Relaxed structures: P-3m1 CaMg2As2(0001) on C2/c BiVO4(010)

5 cells of CaMg2As2(0001) on 3 of BiVO4(010), with [1-100] along [102]; the film is strained by +0.1% and −3.7% in the plane and +1.2% along its normal. The learned potential PET-MAD placed the film on the substrate, for up to three pairs of terminations. DFT then relaxed up to 6 Å on each side of the interface, with the rest of the substrate held and the rest of the film rigid, and the same atoms of each slab alone.

The interface (30 As, 24 Bi, 15 Ca, 30 Mg, 96 O and 24 V atoms), relaxed in r2SCAN+rVV10:
219
Lattice="5.112 5.1177 0 -10.2192 5.1177 0 0 0 57.6" pbc="T T F"
O -4.593 3.979 7.143
O 0.517 3.979 7.143
O -8.202 6.263 7.138
O -3.092 6.263 7.138
O 2.019 6.263 7.138
O -4.592 9.097 7.143
Bi -1.269 2.562 8.114
V -8.943 5.119 8.081
V -3.833 5.119 8.081
V 1.277 5.119 8.081
Bi -6.378 7.68 8.114
Bi -1.268 7.68 8.114
O -0.035 0.831 8.986
O -7.614 4.291 8.967
O -2.504 4.291 8.967
O 2.606 4.291 8.967
O -5.144 5.949 8.986
O -0.033 5.949 8.986
O -2.525 1.801 9.926
O -5.131 3.322 9.919
O -0.02 3.321 9.919
O -7.634 6.919 9.926
O -2.524 6.919 9.926
O -5.129 8.439 9.919
V -3.831 2.558 10.821
V 1.279 2.558 10.821
Bi -6.384 5.117 10.824
Bi -1.274 5.117 10.824
Bi 3.837 5.117 10.824
V -3.83 7.675 10.821
O 0.594 1.327 11.767
O -3.151 3.794 11.761
O 1.96 3.794 11.761
O -4.515 6.445 11.767
O 0.595 6.445 11.767
O -3.149 8.912 11.761
O -1.99 1.288 12.869
O -5.674 3.829 12.869
O -0.564 3.829 12.869
O -7.099 6.406 12.869
O -1.988 6.406 12.869
O -5.672 8.947 12.869
V -1.277 2.559 13.791
Bi -8.942 5.118 13.786
Bi -3.831 5.118 13.786
Bi 1.279 5.118 13.786
V -6.386 7.677 13.791
V -1.275 7.677 13.791
O 0 1.835 14.707
O -2.554 3.282 14.707
O 2.557 3.282 14.707
O -5.109 6.953 14.707
O 0.002 6.953 14.707
O -2.552 8.4 14.707
O -5.109 4.394 15.746
O 0.001 4.394 15.746
O -7.663 5.841 15.746
O -2.553 5.841 15.746
O 2.557 5.841 15.746
O -5.108 9.512 15.746
Bi -3.832 2.559 16.667
Bi 1.278 2.559 16.667
V -6.386 5.118 16.662
V -1.276 5.118 16.662
V 3.834 5.118 16.662
Bi -3.83 7.677 16.667
O -0.564 1.271 17.584
O -7.1 3.847 17.584
O -1.989 3.847 17.584
O 3.121 3.847 17.584
O -5.673 6.388 17.584
O -0.563 6.388 17.584
O -4.544 3.847 18.651
O 0.566 3.847 18.651
O -8.228 6.388 18.651
O -3.118 6.388 18.651
O 1.992 6.388 18.651
O -4.543 8.965 18.651
Bi -1.277 2.559 19.568
V -8.942 5.118 19.573
V -3.831 5.118 19.573
V 1.279 5.118 19.573
Bi -6.386 7.677 19.568
Bi -1.275 7.677 19.568
O 0.001 0.724 20.489
O -7.665 4.394 20.489
O -2.554 4.394 20.489
O 2.556 4.394 20.489
O -5.108 5.841 20.489
O 0.002 5.841 20.489
O -2.555 1.835 21.528
O -5.109 3.282 21.528
O 0.001 3.282 21.528
O -7.664 6.953 21.528
O -2.553 6.953 21.528
O -5.107 8.4 21.528
V -3.832 2.559 22.444
V 1.278 2.559 22.444
Bi -6.386 5.118 22.449
Bi -1.276 5.118 22.449
Bi 3.834 5.118 22.449
V -3.83 7.676 22.444
O 0.565 1.288 23.366
O -3.119 3.83 23.366
O 1.992 3.83 23.366
O -4.543 6.406 23.366
O 0.567 6.406 23.366
O -3.117 8.947 23.366
O -7.07 6.448 24.407
O -5.634 8.938 24.386
O -2.061 1.246 24.456
O -5.686 3.79 24.515
O -0.588 3.774 24.471
O -1.963 6.415 24.463
Bi 1.31 5.047 25.315
Bi -3.836 5.106 25.33
Bi -8.89 5.2 25.338
V -6.338 7.705 25.326
V -1.314 2.513 25.378
V -1.267 7.639 25.433
O 2.656 3.353 26.223
O -0.103 1.735 26.265
O -2.58 3.275 26.343
O -5.037 6.937 26.255
O 0.053 6.919 26.344
O -2.564 8.438 26.309
O -7.624 5.863 27.19
O -2.442 6.011 27.189
O -4.981 9.461 27.212
O -5.035 4.385 27.381
O 2.477 5.806 27.363
O -0.118 4.155 27.514
Bi -3.834 7.708 28.016
Bi -3.813 2.547 28.106
V 3.929 5.134 28.089
V -6.431 5.141 28.161
V -1.328 5.169 28.235
Bi 1.273 2.713 28.595
O -0.475 1.257 29.064
O -7.224 3.936 29.122
O 3.447 3.938 29.14
O -5.868 6.421 29.123
O -0.387 6.249 29.184
O -2.373 4.319 29.277
Mg -6.282 7.528 30.785
Mg 0.386 5.714 30.999
Mg -0.544 1.246 31.054
Mg -3.304 4.536 31.108
Mg -2.266 8.655 31.099
As 1.277 3.147 31.34
As -2.825 2.071 31.903
As -4.719 9.238 31.936
As -5.701 5.203 32.074
As -1.787 6.28 32.188
Ca -5.105 2.822 33.747
Ca -1.111 3.828 33.696
Ca 3.069 4.827 33.65
Ca -8.122 5.798 33.664
Ca -4.126 6.93 33.75
As -0.348 1.429 35.453
As 0.678 5.498 35.488
As -6.509 7.577 35.501
As -3.417 4.492 35.551
As -2.4 8.597 35.551
Mg -2.718 2.132 36.337
Mg 1.37 3.156 36.337
Mg -5.784 5.203 36.337
Mg -1.695 6.226 36.337
Mg -4.76 9.297 36.337
Mg -0.361 1.418 38.238
Mg -3.426 4.489 38.238
Mg 0.663 5.512 38.238
Mg -6.491 7.559 38.238
Mg -2.403 8.583 38.238
As -2.724 2.124 39.076
As 1.364 3.148 39.076
As -5.79 5.195 39.076
As -1.701 6.218 39.076
As -4.766 9.289 39.076
Ca -5.116 2.798 40.878
Ca -1.027 3.822 40.878
Ca 3.061 4.845 40.878
Ca -8.181 5.869 40.878
Ca -4.093 6.893 40.878
As -0.354 1.427 42.681
As -3.419 4.498 42.681
As 0.669 5.521 42.681
As -6.484 7.568 42.681
As -2.396 8.592 42.681
Mg -2.718 2.132 43.519
Mg 1.37 3.156 43.519
Mg -5.784 5.203 43.519
Mg -1.695 6.226 43.519
Mg -4.76 9.297 43.519
Mg -0.361 1.418 45.42
Mg -3.426 4.489 45.42
Mg 0.663 5.512 45.42
Mg -6.491 7.559 45.42
Mg -2.403 8.583 45.42
As -2.725 2.123 46.258
As 1.364 3.147 46.258
As -5.79 5.194 46.258
As -1.701 6.217 46.258
As -4.766 9.288 46.258
Ca -5.108 2.804 48.032
Ca -1.019 3.828 48.032
Ca 3.069 4.851 48.032
Ca -8.173 5.875 48.032
Ca -4.085 6.898 48.032
As -0.352 1.427 49.885
As -3.418 4.497 49.885
As 0.671 5.521 49.885
As -6.483 7.568 49.885
As -2.394 8.591 49.885
Mg -2.717 2.133 50.55
Mg 1.372 3.157 50.55
Mg -5.782 5.204 50.55
Mg -1.693 6.227 50.55
Mg -4.759 9.298 50.55

The strained slab of P-3m1 CaMg2As2(0001) alone (30 As, 15 Ca and 30 Mg atoms), relaxed in r2SCAN+rVV10:
75
Lattice="5.112 5.1177 0 -10.2192 5.1177 0 0 0 33.6" pbc="T T F"
Mg -0.344 1.4 7.128
Mg -3.409 4.471 7.128
Mg 0.68 5.494 7.128
Mg -6.474 7.542 7.128
Mg -2.386 8.565 7.128
As -2.706 2.105 7.797
As 1.383 3.128 7.797
As -5.771 5.176 7.797
As -1.683 6.199 7.797
As -4.748 9.27 7.797
Ca -5.099 2.775 9.646
Ca -1.01 3.798 9.646
Ca 3.078 4.822 9.646
Ca -8.164 5.845 9.646
Ca -4.076 6.869 9.646
As -0.331 1.406 11.423
As -3.396 4.476 11.423
As 0.693 5.5 11.423
As -6.461 7.547 11.423
As -2.373 8.57 11.423
Mg -2.695 2.111 12.259
Mg 1.394 3.135 12.259
Mg -5.76 5.182 12.259
Mg -1.672 6.205 12.259
Mg -4.737 9.276 12.259
Mg -0.337 1.397 14.16
Mg -3.403 4.468 14.16
Mg 0.686 5.492 14.16
Mg -6.468 7.539 14.16
Mg -2.379 8.562 14.16
As -2.701 2.104 14.998
As 1.388 3.127 14.998
As -5.766 5.174 14.998
As -1.678 6.198 14.998
As -4.743 9.268 14.998
Ca -5.093 2.778 16.8
Ca -1.004 3.801 16.8
Ca 3.085 4.825 16.8
Ca -8.158 5.848 16.8
Ca -4.069 6.872 16.8
As -0.331 1.406 18.604
As -3.396 4.477 18.604
As 0.693 5.501 18.604
As -6.461 7.548 18.604
As -2.372 8.571 18.604
Mg -2.695 2.111 19.441
Mg 1.394 3.135 19.441
Mg -5.76 5.182 19.441
Mg -1.672 6.205 19.441
Mg -4.737 9.276 19.441
Mg -0.337 1.397 21.342
Mg -3.403 4.468 21.342
Mg 0.686 5.492 21.342
Mg -6.468 7.539 21.342
Mg -2.379 8.562 21.342
As -2.701 2.102 22.18
As 1.388 3.126 22.18
As -5.766 5.173 22.18
As -1.678 6.196 22.18
As -4.743 9.267 22.18
Ca -5.085 2.783 23.954
Ca -0.996 3.807 23.954
Ca 3.093 4.83 23.954
Ca -8.15 5.854 23.954
Ca -4.061 6.878 23.954
As -0.329 1.406 25.807
As -3.394 4.477 25.807
As 0.695 5.5 25.807
As -6.459 7.547 25.807
As -2.371 8.571 25.807
Mg -2.693 2.112 26.472
Mg 1.395 3.136 26.472
Mg -5.759 5.183 26.472
Mg -1.67 6.207 26.472
Mg -4.735 9.277 26.472

The interface (30 As, 24 Bi, 15 Ca, 30 Mg, 96 O and 24 V atoms), relaxed in r2SCAN+rVV10:
219
Lattice="5.112 5.1177 0 -10.2192 5.1177 0 0 0 57.6" pbc="T T F"
O -2.704 1.825 7.056
O -4.987 3.328 7.085
O 0.123 3.328 7.085
O -7.813 6.943 7.056
O -2.702 6.943 7.056
O -4.986 8.445 7.085
V -3.836 2.559 8.012
V 1.275 2.559 8.012
Bi -6.378 5.098 8.043
Bi -1.267 5.098 8.043
Bi 3.843 5.098 8.043
V -3.834 7.677 8.012
O 0.452 1.229 8.897
O -3 3.873 8.909
O 2.111 3.873 8.909
O -4.657 6.346 8.897
O 0.453 6.346 8.897
O -2.998 8.99 8.909
O -2.035 1.259 9.854
O -5.629 3.86 9.855
O -0.518 3.86 9.855
O -7.144 6.377 9.854
O -2.034 6.377 9.854
O -5.627 8.977 9.855
V -1.28 2.558 10.754
Bi -8.939 5.119 10.758
Bi -3.829 5.119 10.758
Bi 1.282 5.119 10.758
V -6.389 7.675 10.754
V -1.278 7.675 10.754
O -0.042 1.871 11.694
O -2.513 3.245 11.699
O 2.597 3.245 11.699
O -5.151 6.989 11.694
O -0.04 6.989 11.694
O -2.512 8.363 11.699
O -5.109 4.394 12.786
O 0.001 4.394 12.786
O -7.663 5.841 12.786
O -2.553 5.841 12.786
O 2.557 5.841 12.786
O -5.108 9.512 12.786
Bi -3.832 2.559 13.707
Bi 1.278 2.559 13.707
V -6.386 5.118 13.702
V -1.276 5.118 13.702
V 3.834 5.118 13.702
Bi -3.83 7.677 13.707
O -0.564 1.271 14.623
O -7.1 3.847 14.623
O -1.989 3.847 14.623
O 3.121 3.847 14.623
O -5.673 6.388 14.623
O -0.563 6.388 14.623
O -4.544 3.847 15.691
O 0.566 3.847 15.691
O -8.228 6.388 15.691
O -3.118 6.388 15.691
O 1.992 6.388 15.691
O -4.543 8.965 15.691
Bi -1.277 2.559 16.608
V -8.942 5.118 16.613
V -3.831 5.118 16.613
V 1.279 5.118 16.613
Bi -6.386 7.677 16.608
Bi -1.275 7.677 16.608
O 0.001 0.724 17.529
O -7.665 4.394 17.529
O -2.554 4.394 17.529
O 2.556 4.394 17.529
O -5.108 5.841 17.529
O 0.002 5.841 17.529
O -2.555 1.835 18.568
O -5.109 3.282 18.568
O 0.001 3.282 18.568
O -7.664 6.953 18.568
O -2.553 6.953 18.568
O -5.107 8.4 18.568
V -3.832 2.559 19.484
V 1.278 2.559 19.484
Bi -6.386 5.118 19.489
Bi -1.276 5.118 19.489
Bi 3.834 5.118 19.489
V -3.83 7.676 19.484
O 0.565 1.288 20.405
O -3.119 3.83 20.405
O 1.992 3.83 20.405
O -4.543 6.406 20.405
O 0.567 6.406 20.405
O -3.117 8.947 20.405
O -1.99 1.288 21.473
O -5.674 3.829 21.473
O -0.564 3.829 21.473
O -7.099 6.406 21.473
O -1.988 6.406 21.473
O -5.672 8.947 21.473
V -1.277 2.559 22.395
Bi -8.942 5.118 22.39
Bi -3.831 5.118 22.39
Bi 1.279 5.118 22.39
V -6.386 7.677 22.395
V -1.275 7.677 22.395
O 0 1.835 23.311
O -2.554 3.282 23.311
O 2.557 3.282 23.311
O -5.109 6.953 23.311
O 0.002 6.953 23.311
O -2.552 8.4 23.311
O -5.1 4.346 24.387
O -0.035 4.418 24.406
O -7.617 5.82 24.415
O -2.555 5.9 24.371
O 2.607 5.752 24.459
O -5.154 9.599 24.45
Bi -3.851 2.527 25.244
Bi -3.8 7.714 25.236
Bi 1.276 2.558 25.269
V -6.362 5.078 25.312
V -1.292 5.164 25.294
V 3.838 5.112 25.449
O -2.103 3.931 26.232
O -0.54 1.405 26.26
O 3.102 3.691 26.255
O -7.098 3.808 26.26
O -5.537 6.305 26.259
O -0.539 6.423 26.26
O -4.522 3.638 27.239
O 2.193 6.176 27.223
O -3.069 6.589 27.181
O -4.767 9.185 27.232
O 0.483 3.787 27.276
O -8.111 6.421 27.259
V -3.777 5.112 27.927
Bi -1.378 2.632 28.011
Bi -6.315 7.582 27.999
Bi -1.273 7.637 28.05
V 1.408 4.956 28.182
V -9.087 5.292 28.18
O -2.573 4.636 28.978
O -4.922 5.655 29.024
O 0.043 1.124 29.15
O -8.028 4.416 29.147
O 0.286 5.827 29.103
O 2.555 4.088 29.156
Mg -3.855 5.181 30.799
Mg -0.555 1.828 31.078
Mg 3.091 3.381 31.093
Mg -7.993 4.236 31.13
Mg 0.239 6.071 31.082
As -3.062 2.729 31.701
As -2.138 6.925 31.778
As -6.27 6.015 31.894
As 0.807 3.761 32.144
As -5.22 9.844 32.2
Ca -5.538 3.495 33.6
Ca -1.533 4.491 33.682
Ca -4.506 7.514 33.726
Ca 2.602 5.539 33.755
Ca -8.602 6.545 33.786
As -7.93 4.138 35.542
As -3.86 5.161 35.522
As 0.219 6.207 35.522
As -0.802 2.107 35.565
As -6.919 8.242 35.576
Mg -3.155 2.808 36.369
Mg 0.934 3.831 36.369
Mg -6.22 5.878 36.369
Mg -2.131 6.902 36.369
Mg -5.196 9.973 36.369
Mg -0.797 2.094 38.27
Mg -7.951 4.141 38.27
Mg -3.862 5.165 38.27
Mg 0.226 6.188 38.27
Mg -6.928 8.235 38.27
As -3.161 2.8 39.108
As 0.928 3.824 39.108
As -6.226 5.871 39.108
As -2.137 6.894 39.108
As -5.203 9.965 39.108
Ca -5.552 3.474 40.91
Ca -1.464 4.498 40.91
Ca 2.625 5.521 40.91
Ca -8.618 6.545 40.91
Ca -4.529 7.568 40.91
As -0.79 2.103 42.713
As -7.944 4.15 42.713
As -3.856 5.173 42.713
As 0.233 6.197 42.713
As -6.921 8.244 42.713
Mg -3.155 2.808 43.551
Mg 0.934 3.831 43.551
Mg -6.22 5.878 43.551
Mg -2.131 6.902 43.551
Mg -5.196 9.973 43.551
Mg -0.797 2.094 45.452
Mg -7.951 4.141 45.452
Mg -3.862 5.165 45.452
Mg 0.226 6.188 45.452
Mg -6.928 8.235 45.452
As -3.161 2.799 46.29
As 0.928 3.822 46.29
As -6.226 5.869 46.29
As -2.137 6.893 46.29
As -5.203 9.963 46.29
Ca -5.544 3.48 48.063
Ca -1.456 4.503 48.063
Ca 2.633 5.527 48.063
Ca -8.61 6.55 48.063
Ca -4.521 7.574 48.063
As -0.789 2.102 49.917
As -7.943 4.149 49.917
As -3.854 5.173 49.917
As 0.235 6.197 49.917
As -6.919 8.244 49.917
Mg -3.153 2.809 50.582
Mg 0.936 3.832 50.582
Mg -6.218 5.88 50.582
Mg -2.13 6.903 50.582
Mg -5.195 9.974 50.582
